Relaxed surfaces of Rh5InGa4 (P4/mmm)

Miller indices refer to the conventional cell with roughly a = 3.0 Å, c = 15.7 Å. A slab's termination, or an adsorbate's site, needn't be the most stable one. Unless it was free, the lattice is the bulk crystal's, which may come from another functional.

A (001) slab (4 Ga, 1 In and 5 Rh atoms), relaxed in r2SCAN with the first 4 atoms held:
10
Lattice="2.9861 0 0 0 2.9861 0 0 0 28.2823" pbc="T T F"
Ga 1.493 1.493 11.665
Rh 0 0 13.188
Ga 1.493 1.493 14.712
Rh 0 0 16.189
Rh 0 0 7.333
Ga 1.493 1.493 8.592
Rh 0 0 10.222
Ga 1.493 1.493 17.775
Rh 0 0 19.208
In 1.493 1.493 21.174

A (105) slab (20 Ga, 5 In and 25 Rh atoms), relaxed in r2SCAN:
50
Lattice="2.9861 0 0 0 21.7734 0 0 0 23.4742" pbc="T T F"
In 1.493 6.985 7.077
Ga 1.493 2.428 7.225
Rh 0 4.526 7.31
Ga 1.493 11.439 7.35
Ga 1.493 15.689 7.343
Ga 1.493 19.937 7.319
Rh 0 0.277 7.529
Rh 0 9.352 7.606
Rh 0 13.564 7.615
Rh 0 17.813 7.599
Ga 1.493 0.366 9.536
Rh 0 2.488 9.456
In 1.493 4.872 9.483
Ga 1.493 9.285 9.595
Ga 1.493 13.569 9.609
Ga 1.493 17.847 9.598
Rh 0 19.971 9.635
Rh 0 7.191 9.71
Rh 0 11.435 9.683
Rh 0 15.703 9.665
Rh 0 0.36 11.636
In 1.493 2.696 11.737
Ga 1.493 11.44 11.743
Rh 0 13.583 11.737
Ga 1.493 15.726 11.732
Rh 0 17.849 11.714
Ga 1.493 20.016 11.717
Rh 0 5.032 11.839
Ga 1.493 7.15 11.757
Rh 0 9.317 11.761
Rh 0 7.195 13.84
Rh 0 11.463 13.81
Rh 0 15.731 13.791
Rh 0 19.975 13.764
Ga 1.493 5.026 13.938
Ga 1.493 9.319 13.876
Ga 1.493 13.597 13.865
Ga 1.493 17.881 13.879
In 1.493 0.521 13.991
Rh 0 2.905 14.018
Rh 0 5.116 15.945
Rh 0 9.353 15.876
Rh 0 13.602 15.86
Rh 0 17.814 15.868
Ga 1.493 11.477 16.132
Ga 1.493 15.727 16.124
Rh 0 0.867 16.165
Ga 1.493 2.964 16.249
Ga 1.493 7.229 16.155
In 1.493 20.181 16.397

A (110) slab (20 Ga, 5 In and 25 Rh atoms), relaxed in r2SCAN:
50
Lattice="4.2229 0 0 0 15.8482 0 0 0 22.7859" pbc="T T F"
In 2.111 7.924 6.898
Ga 2.111 1.507 7.024
Ga 2.111 14.341 7.024
Ga 2.111 4.562 7.064
Ga 2.111 11.287 7.064
Rh 0 6.058 7.245
Rh 0 9.79 7.245
Rh 0 0 7.29
Rh 0 3.027 7.289
Rh 0 12.821 7.289
In 0 7.924 9.223
Rh 2.111 0 9.342
Ga 0 1.52 9.277
Rh 2.111 3.024 9.335
Ga 0 4.589 9.276
Rh 2.111 6.044 9.303
Rh 2.111 9.804 9.303
Ga 0 11.259 9.276
Rh 2.111 12.824 9.335
Ga 0 14.328 9.277
Rh 0 0 11.393
Ga 2.111 1.523 11.393
Rh 0 3.023 11.393
Ga 2.111 4.592 11.393
Rh 0 6.049 11.393
In 2.111 7.924 11.393
Rh 0 9.799 11.393
Ga 2.111 11.256 11.393
Rh 0 12.825 11.393
Ga 2.111 14.326 11.393
Rh 2.111 0 13.444
Ga 0 1.52 13.509
Rh 2.111 3.024 13.451
Ga 0 4.589 13.51
Rh 2.111 6.044 13.483
Rh 2.111 9.804 13.483
Ga 0 11.259 13.51
Rh 2.111 12.824 13.451
Ga 0 14.328 13.509
In 0 7.924 13.563
Rh 0 0 15.496
Rh 0 3.027 15.497
Rh 0 6.058 15.541
Rh 0 9.79 15.541
Rh 0 12.821 15.497
Ga 2.111 4.562 15.722
Ga 2.111 11.287 15.722
Ga 2.111 1.507 15.762
Ga 2.111 14.341 15.762
In 2.111 7.924 15.888

A (111) slab (40 Ga, 10 In and 50 Rh atoms), relaxed in r2SCAN:
100
Lattice="4.2229 0 0 0 31.9764 0 0 0 24.8049" pbc="T T F"
In 0 7.782 7.172
Rh 0 25.775 7.459
Ga 2.111 27.071 7.452
Ga 0 10.97 7.602
Rh 2.111 9.49 7.655
Ga 0 13.895 7.858
Rh 0 28.652 7.897
Ga 2.111 30.128 7.914
Rh 2.111 12.404 8.033
Ga 0 16.825 8.204
Rh 2.111 15.335 8.325
Ga 2.111 1.163 8.365
Rh 0 31.615 8.372
Rh 2.111 18.322 8.618
Ga 0 19.88 8.563
In 0 23.326 8.667
Rh 0 2.602 8.839
Ga 2.111 4.142 8.781
Rh 2.111 21.332 8.883
Rh 0 5.552 9.195
In 2.111 7.286 9.299
Rh 2.111 25.154 9.365
Ga 0 26.674 9.645
Rh 0 9.085 9.718
Ga 2.111 10.579 9.855
Rh 2.111 28.201 9.887
Rh 0 12.057 10.081
Ga 0 29.739 10.088
Ga 2.111 13.603 10.163
Rh 0 15.08 10.37
Ga 2.111 16.614 10.446
Rh 2.111 31.213 10.381
Ga 0 0.774 10.569
Rh 0 18.106 10.641
Ga 2.111 19.684 10.747
Rh 2.111 2.246 10.876
Rh 0 21.149 10.916
Ga 0 3.788 11.045
In 2.111 23.013 11.033
Rh 2.111 5.234 11.293
Rh 0 24.865 11.462
In 0 7.023 11.561
Ga 2.111 26.275 11.641
Rh 2.111 8.865 11.796
Rh 0 27.879 11.912
Ga 0 10.293 11.97
Rh 2.111 11.862 12.126
Ga 2.111 29.347 12.157
Ga 0 13.356 12.261
Rh 2.111 14.873 12.402
Rh 0 30.861 12.402
Ga 0 16.39 12.544
Ga 2.111 0.399 12.648
Rh 2.111 17.883 12.679
Ga 0 19.452 12.834
Rh 0 1.867 12.893
Rh 2.111 20.88 13.009
Ga 2.111 3.47 13.164
In 0 22.722 13.244
Rh 0 4.881 13.343
Rh 2.111 24.511 13.511
In 2.111 6.733 13.772
Ga 0 25.958 13.76
Rh 0 8.597 13.889
Rh 2.111 27.499 13.929
Ga 2.111 10.062 14.058
Rh 0 11.639 14.164
Ga 0 28.972 14.236
Ga 2.111 13.132 14.359
Rh 0 14.665 14.435
Rh 2.111 30.509 14.424
Ga 2.111 16.143 14.641
Ga 0 0.006 14.717
Rh 0 17.689 14.724
Rh 2.111 1.545 14.918
Ga 2.111 19.167 14.95
Rh 0 20.661 15.087
Ga 0 3.072 15.16
Rh 2.111 4.592 15.44
In 2.111 22.46 15.506
Rh 0 24.194 15.61
Rh 2.111 8.414 15.922
Ga 2.111 25.604 16.024
Rh 0 27.144 15.966
In 0 6.42 16.138
Ga 0 9.866 16.242
Rh 2.111 11.424 16.187
Ga 2.111 28.582 16.44
Rh 0 30.107 16.432
Rh 2.111 14.41 16.48
Ga 0 12.92 16.601
Rh 2.111 17.342 16.771
Rh 0 1.093 16.908
Ga 0 15.851 16.947
Ga 2.111 31.594 16.891
Rh 2.111 20.255 17.15
Ga 0 18.776 17.203
Rh 0 3.971 17.346
Ga 2.111 2.675 17.352
In 0 21.964 17.633
